Relaxed structures from a DFT study of Mo(N(CH3)2)3 adsorbed on Mo(110)

They can include metastable forms and reference structures, such as a clean host or a free molecule. Learned potentials proposed many of the starting structures, and made any amorphous part.

A slab (C6H18Mo101N3), relaxed in rev-vdW-DF2 with the first 50 atoms held:
128
Lattice="13.6343 0 0 -4.5448 12.8545 0 0 0 25" pbc="T T F"
Mo 0 0 6
Mo 2.727 0 6
Mo 5.454 0 6
Mo 8.181 0 6
Mo 10.907 0 6
Mo -0.909 2.571 6
Mo 1.818 2.571 6
Mo 4.545 2.571 6
Mo 7.272 2.571 6
Mo 9.998 2.571 6
Mo -1.818 5.142 6
Mo 0.909 5.142 6
Mo 3.636 5.142 6
Mo 6.363 5.142 6
Mo 9.089 5.142 6
Mo -2.727 7.713 6
Mo 0 7.713 6
Mo 2.727 7.713 6
Mo 5.454 7.713 6
Mo 8.181 7.713 6
Mo -3.636 10.284 6
Mo -0.909 10.284 6
Mo 1.818 10.284 6
Mo 4.545 10.284 6
Mo 7.272 10.284 6
Mo 0.909 1.286 8.226
Mo 3.636 1.286 8.226
Mo 6.363 1.286 8.226
Mo 9.089 1.286 8.226
Mo 11.816 1.286 8.226
Mo 0 3.856 8.226
Mo 2.727 3.856 8.226
Mo 5.454 3.856 8.226
Mo 8.181 3.856 8.226
Mo 10.907 3.856 8.226
Mo -0.909 6.427 8.226
Mo 1.818 6.427 8.226
Mo 4.545 6.427 8.226
Mo 7.272 6.427 8.226
Mo 9.999 6.427 8.226
Mo -1.818 8.998 8.226
Mo 0.909 8.998 8.226
Mo 3.636 8.998 8.226
Mo 6.363 8.998 8.226
Mo 9.089 8.998 8.226
Mo -2.727 11.569 8.226
Mo 0 11.569 8.226
Mo 2.727 11.569 8.226
Mo 5.454 11.569 8.226
Mo 8.181 11.569 8.226
Mo 0.009 0.012 10.437
Mo 5.437 7.688 10.419
Mo 5.457 0 10.455
Mo 10.91 0.001 10.454
Mo 1.82 2.574 10.461
Mo 4.545 2.569 10.458
Mo 7.274 2.569 10.454
Mo 9.997 2.573 10.455
Mo 12.721 2.57 10.461
Mo -1.819 5.145 10.455
Mo 0.907 5.142 10.458
Mo 3.63 5.134 10.461
Mo 6.371 5.135 10.458
Mo 9.094 5.145 10.454
Mo -0.003 7.714 10.454
Mo 2.718 7.718 10.458
Mo 8.165 7.719 10.459
Mo 10.886 7.729 10.469
Mo -3.636 10.287 10.454
Mo -0.907 10.283 10.455
Mo 1.82 10.289 10.454
Mo 4.556 10.271 10.459
Mo 7.271 10.283 10.459
Mo 3.658 12.84 10.469
Mo -1.817 12.85 10.461
Mo 0.909 1.285 12.579
Mo 3.64 1.293 12.602
Mo 6.362 1.291 12.593
Mo 9.088 1.304 12.586
Mo 11.815 1.302 12.584
Mo 5.453 3.845 12.6
Mo 8.182 3.843 12.597
Mo 0.006 3.863 12.602
Mo 2.726 3.855 12.604
Mo 10.905 3.873 12.594
Mo -0.904 6.429 12.593
Mo 1.807 6.423 12.6
Mo 4.542 6.423 12.558
Mo 7.282 6.389 12.584
Mo 10.006 6.427 12.587
Mo -1.799 9.003 12.585
Mo 0.896 8.995 12.597
Mo 3.596 8.996 12.584
Mo -2.711 11.573 12.583
Mo 0.016 11.573 12.594
Mo 2.724 11.576 12.587
Mo 8.195 11.59 12.585
Mo 6.328 8.949 12.667
Mo 9.091 9.04 12.778
Mo 5.492 11.584 12.779
Mo 7.046 9.964 14.697
N 9.053 9.135 14.943
N 5.595 11.577 14.944
H 11.672 0.174 15.219
H 8.379 7.132 15.237
H 3.932 10.272 15.236
H -3.726 11.065 15.216
H 10.132 7.391 15.511
H 5.298 7.486 15.453
H 3.59 12.01 15.513
H 10.015 0.751 15.582
C 9.123 7.833 15.641
H -2.627 9.697 15.579
C 4.344 11.207 15.641
C 9.961 10.055 15.653
C 6.158 12.74 15.655
N 6.398 9.044 16.335
C 5.564 7.863 16.449
H 8.939 7.957 16.724
H 9.698 10.116 16.727
H 4.523 11.073 16.724
H 6.303 12.511 16.729
H 6.09 7.06 17.004
H 4.631 8.089 17.004
H 7.4 10.459 17.549
C 6.766 9.563 17.641
H 7.322 8.808 18.232
H 5.869 9.837 18.232

A slab (C6H18Mo101N3), relaxed in rev-vdW-DF2 with the first 50 atoms held:
128
Lattice="13.6343 0 0 -4.5448 12.8545 0 0 0 25" pbc="T T F"
Mo 0 0 6
Mo 2.727 0 6
Mo 5.454 0 6
Mo 8.181 0 6
Mo 10.907 0 6
Mo -0.909 2.571 6
Mo 1.818 2.571 6
Mo 4.545 2.571 6
Mo 7.272 2.571 6
Mo 9.998 2.571 6
Mo -1.818 5.142 6
Mo 0.909 5.142 6
Mo 3.636 5.142 6
Mo 6.363 5.142 6
Mo 9.089 5.142 6
Mo -2.727 7.713 6
Mo 0 7.713 6
Mo 2.727 7.713 6
Mo 5.454 7.713 6
Mo 8.181 7.713 6
Mo -3.636 10.284 6
Mo -0.909 10.284 6
Mo 1.818 10.284 6
Mo 4.545 10.284 6
Mo 7.272 10.284 6
Mo 0.909 1.286 8.226
Mo 3.636 1.286 8.226
Mo 6.363 1.286 8.226
Mo 9.089 1.286 8.226
Mo 11.816 1.286 8.226
Mo 0 3.856 8.226
Mo 2.727 3.856 8.226
Mo 5.454 3.856 8.226
Mo 8.181 3.856 8.226
Mo 10.907 3.856 8.226
Mo -0.909 6.427 8.226
Mo 1.818 6.427 8.226
Mo 4.545 6.427 8.226
Mo 7.272 6.427 8.226
Mo 9.999 6.427 8.226
Mo -1.818 8.998 8.226
Mo 0.909 8.998 8.226
Mo 3.636 8.998 8.226
Mo 6.363 8.998 8.226
Mo 9.089 8.998 8.226
Mo -2.727 11.569 8.226
Mo 0 11.569 8.226
Mo 2.727 11.569 8.226
Mo 5.454 11.569 8.226
Mo 8.181 11.569 8.226
Mo 2.728 0.001 10.447
Mo 4.544 2.57 10.446
Mo 9.984 2.56 10.443
Mo -1.797 5.128 10.441
Mo 6.364 5.144 10.45
Mo 0.005 7.73 10.442
Mo 8.182 7.712 10.447
Mo 9.996 10.282 10.449
Mo 0.007 0.003 10.454
Mo 5.454 -0.001 10.458
Mo 1.803 2.581 10.466
Mo 7.263 2.576 10.452
Mo 12.696 2.592 10.484
Mo 3.636 5.134 10.453
Mo 9.109 5.131 10.467
Mo 0.88 5.162 10.483
Mo -2.71 7.698 10.466
Mo 2.733 7.705 10.453
Mo 5.456 7.709 10.452
Mo -0.917 10.29 10.453
Mo 1.82 10.285 10.463
Mo 4.549 10.28 10.459
Mo 7.276 10.283 10.452
Mo 3.635 12.852 10.463
Mo 6.372 12.851 10.453
Mo 9.065 1.272 12.545
Mo 0.914 9.023 12.548
Mo 0.941 1.239 12.58
Mo 11.813 1.238 12.558
Mo 3.648 1.277 12.594
Mo 6.349 1.281 12.597
Mo 2.782 3.841 12.579
Mo 5.455 3.856 12.602
Mo 8.133 3.867 12.579
Mo 1.859 6.447 12.556
Mo 4.567 6.438 12.595
Mo 7.264 6.439 12.592
Mo 9.988 6.432 12.571
Mo -1.844 9.038 12.577
Mo 3.655 9.005 12.593
Mo 6.362 8.998 12.604
Mo 9.075 9.001 12.591
Mo 5.453 11.548 12.592
Mo 8.178 11.544 12.596
Mo -2.726 11.567 12.602
Mo -0.001 11.582 12.597
Mo 2.731 11.565 12.606
Mo 0.032 3.838 12.822
Mo 10.867 3.839 12.77
Mo -0.908 6.472 12.769
Mo -1.306 4.778 14.729
N 0.435 3.568 15.002
N 10.547 3.653 14.982
N -0.9 6.845 14.983
H 11.18 1.611 15.057
H 1.228 7.011 15.109
H -0.535 1.679 15.208
H 1.82 5.176 15.216
H 1.243 1.633 15.338
H 2.536 3.545 15.317
H 9.461 5.468 15.303
H 10.638 7.18 15.258
H 9.486 1.891 15.512
H 8.5 3.988 15.47
H -1.981 8.617 15.47
C 0.332 2.223 15.593
C 10.51 2.31 15.581
C 1.648 4.162 15.588
C 0.321 7.371 15.615
H 0.333 8.478 15.55
C 9.499 4.434 15.669
C -2.029 7.521 15.652
H 0.27 2.268 16.699
H 10.8 2.337 16.651
H 1.593 4.188 16.695
H 0.374 7.087 16.685
H -2 7.355 16.748
H 9.658 4.435 16.766

A slab (C6H18Mo101N3), relaxed in rev-vdW-DF2 with the first 50 atoms held:
128
Lattice="13.6343 0 0 -4.5448 12.8545 0 0 0 25" pbc="T T F"
Mo 0 0 6
Mo 2.727 0 6
Mo 5.454 0 6
Mo 8.181 0 6
Mo 10.907 0 6
Mo -0.909 2.571 6
Mo 1.818 2.571 6
Mo 4.545 2.571 6
Mo 7.272 2.571 6
Mo 9.998 2.571 6
Mo -1.818 5.142 6
Mo 0.909 5.142 6
Mo 3.636 5.142 6
Mo 6.363 5.142 6
Mo 9.089 5.142 6
Mo -2.727 7.713 6
Mo 0 7.713 6
Mo 2.727 7.713 6
Mo 5.454 7.713 6
Mo 8.181 7.713 6
Mo -3.636 10.284 6
Mo -0.909 10.284 6
Mo 1.818 10.284 6
Mo 4.545 10.284 6
Mo 7.272 10.284 6
Mo 0.909 1.286 8.226
Mo 3.636 1.286 8.226
Mo 6.363 1.286 8.226
Mo 9.089 1.286 8.226
Mo 11.816 1.286 8.226
Mo 0 3.856 8.226
Mo 2.727 3.856 8.226
Mo 5.454 3.856 8.226
Mo 8.181 3.856 8.226
Mo 10.907 3.856 8.226
Mo -0.909 6.427 8.226
Mo 1.818 6.427 8.226
Mo 4.545 6.427 8.226
Mo 7.272 6.427 8.226
Mo 9.999 6.427 8.226
Mo -1.818 8.998 8.226
Mo 0.909 8.998 8.226
Mo 3.636 8.998 8.226
Mo 6.363 8.998 8.226
Mo 9.089 8.998 8.226
Mo -2.727 11.569 8.226
Mo 0 11.569 8.226
Mo 2.727 11.569 8.226
Mo 5.454 11.569 8.226
Mo 8.181 11.569 8.226
Mo 10.888 7.727 10.434
Mo 2.724 0.009 10.458
Mo 5.454 0.001 10.461
Mo -0.907 2.573 10.452
Mo 1.812 2.574 10.457
Mo 4.542 2.573 10.461
Mo 7.271 2.57 10.461
Mo 10.006 2.566 10.453
Mo 0.906 5.144 10.453
Mo 3.631 5.146 10.457
Mo 6.354 5.142 10.458
Mo 9.088 5.128 10.452
Mo 11.802 5.157 10.468
Mo -0.019 7.722 10.468
Mo 2.726 7.71 10.452
Mo 5.454 7.718 10.456
Mo 8.19 7.687 10.451
Mo -3.609 10.284 10.45
Mo -0.897 10.29 10.452
Mo 1.825 10.278 10.453
Mo 4.547 10.282 10.451
Mo 7.282 10.276 10.459
Mo 3.638 12.853 10.457
Mo 6.365 12.853 10.451
Mo 9.084 12.853 10.456
Mo 0.905 1.305 12.598
Mo 3.638 1.303 12.593
Mo 6.358 1.289 12.605
Mo 9.095 1.266 12.598
Mo 11.82 1.279 12.604
Mo 5.438 3.848 12.593
Mo 8.176 3.816 12.555
Mo 10.921 3.816 12.586
Mo -0.002 3.862 12.595
Mo 2.722 3.86 12.601
Mo -0.932 6.444 12.585
Mo 1.812 6.428 12.595
Mo 4.526 6.425 12.598
Mo 7.233 6.436 12.57
Mo 0.952 8.999 12.587
Mo 3.643 8.997 12.604
Mo 6.344 9.011 12.599
Mo -2.749 11.604 12.57
Mo 0.037 11.588 12.555
Mo 2.747 11.571 12.597
Mo 5.454 11.569 12.596
Mo 8.162 11.583 12.599
Mo 9.987 6.363 12.722
Mo -1.761 9.032 12.722
Mo 9.108 8.986 12.711
Mo 10.062 8.313 14.831
N 9.729 6.259 14.942
H 7.6 6.534 14.939
N -1.747 9.312 14.941
H -2.72 11.226 14.939
H 8.163 4.843 15.245
H -0.937 11.263 15.24
H -1.906 5.737 15.442
C 8.381 5.914 15.428
H -0.584 7.604 15.439
H 7.523 10.105 15.411
C -1.873 10.699 15.427
H 10.553 4.401 15.544
H 0.279 9.158 15.545
C 10.701 5.484 15.732
C -0.692 8.655 15.732
N 9.058 9.026 16.363
C 7.868 9.858 16.425
H 8.29 6.108 16.515
H -2.082 10.719 16.515
H 10.564 5.665 16.817
H -0.908 8.722 16.816
H 7.051 9.336 16.961
H 8.075 10.8 16.97
H 10.439 8.059 17.651
C 9.537 8.69 17.7
H 8.765 8.14 18.272
H 9.787 9.603 18.273

A slab (C6H18Mo101N3), relaxed in rev-vdW-DF2 with the first 50 atoms held:
128
Lattice="13.6343 0 0 -4.5448 12.8545 0 0 0 25" pbc="T T F"
Mo 0 0 6
Mo 2.727 0 6
Mo 5.454 0 6
Mo 8.181 0 6
Mo 10.907 0 6
Mo -0.909 2.571 6
Mo 1.818 2.571 6
Mo 4.545 2.571 6
Mo 7.272 2.571 6
Mo 9.998 2.571 6
Mo -1.818 5.142 6
Mo 0.909 5.142 6
Mo 3.636 5.142 6
Mo 6.363 5.142 6
Mo 9.089 5.142 6
Mo -2.727 7.713 6
Mo 0 7.713 6
Mo 2.727 7.713 6
Mo 5.454 7.713 6
Mo 8.181 7.713 6
Mo -3.636 10.284 6
Mo -0.909 10.284 6
Mo 1.818 10.284 6
Mo 4.545 10.284 6
Mo 7.272 10.284 6
Mo 0.909 1.286 8.226
Mo 3.636 1.286 8.226
Mo 6.363 1.286 8.226
Mo 9.089 1.286 8.226
Mo 11.816 1.286 8.226
Mo 0 3.856 8.226
Mo 2.727 3.856 8.226
Mo 5.454 3.856 8.226
Mo 8.181 3.856 8.226
Mo 10.907 3.856 8.226
Mo -0.909 6.427 8.226
Mo 1.818 6.427 8.226
Mo 4.545 6.427 8.226
Mo 7.272 6.427 8.226
Mo 9.999 6.427 8.226
Mo -1.818 8.998 8.226
Mo 0.909 8.998 8.226
Mo 3.636 8.998 8.226
Mo 6.363 8.998 8.226
Mo 9.089 8.998 8.226
Mo -2.727 11.569 8.226
Mo 0 11.569 8.226
Mo 2.727 11.569 8.226
Mo 5.454 11.569 8.226
Mo 8.181 11.569 8.226
Mo 12.716 2.558 10.436
Mo 2.744 7.737 10.42
Mo 0.004 0.001 10.461
Mo 5.452 0.002 10.454
Mo 8.18 0.002 10.458
Mo 1.815 2.57 10.454
Mo 4.522 2.585 10.469
Mo 7.268 2.571 10.455
Mo 9.997 2.575 10.461
Mo -1.818 5.139 10.454
Mo 0.91 5.143 10.459
Mo 6.361 5.137 10.454
Mo 9.087 5.143 10.455
Mo 3.625 5.155 10.459
Mo -2.706 7.696 10.469
Mo 0.016 7.707 10.459
Mo 5.462 7.707 10.458
Mo 8.183 7.711 10.454
Mo -3.635 10.281 10.455
Mo -0.913 10.28 10.454
Mo 1.81 10.29 10.458
Mo 4.55 10.291 10.461
Mo 7.274 10.284 10.458
Mo -1.816 12.852 10.455
Mo 6.36 12.851 10.461
Mo 0.91 1.268 12.583
Mo 3.638 1.265 12.585
Mo 6.363 1.28 12.593
Mo 9.085 1.278 12.602
Mo 11.816 1.285 12.579
Mo -0.016 3.835 12.584
Mo 5.456 3.849 12.587
Mo 8.164 3.852 12.594
Mo 10.891 3.852 12.583
Mo 4.584 6.429 12.585
Mo 7.284 6.43 12.598
Mo 9.979 6.422 12.585
Mo -1.825 8.998 12.587
Mo 0.898 9.035 12.584
Mo 3.638 9.002 12.559
Mo 6.373 9.002 12.6
Mo 9.084 8.996 12.593
Mo -2.725 11.552 12.594
Mo -0.002 11.582 12.597
Mo 2.728 11.58 12.6
Mo 5.454 11.57 12.604
Mo 8.174 11.562 12.602
Mo 1.852 6.475 12.669
Mo 2.687 3.839 12.778
Mo -0.911 6.386 12.778
Mo 1.132 5.455 14.697
N 2.576 3.834 14.942
N -0.872 6.287 14.943
H 1.033 2.391 15.204
H 11.903 4.359 15.213
H 4.247 5.125 15.245
H -0.195 8.288 15.241
H 4.574 3.384 15.521
H 2.898 7.916 15.468
H -1.948 8.032 15.516
H 2.685 1.802 15.572
C 2.002 2.671 15.646
C 3.826 4.193 15.647
H 10.806 5.728 15.576
C -0.94 7.589 15.644
C -1.783 5.368 15.651
N 1.781 6.364 16.34
C 2.625 7.538 16.461
H 1.854 2.897 16.721
H 3.643 4.326 16.73
H -1.521 5.306 16.725
H -0.755 7.461 16.727
H 3.554 7.301 17.019
H 2.104 8.343 17.017
H 0.768 4.949 17.545
C 1.408 5.841 17.643
H 2.301 5.559 18.235
H 0.854 6.596 18.235
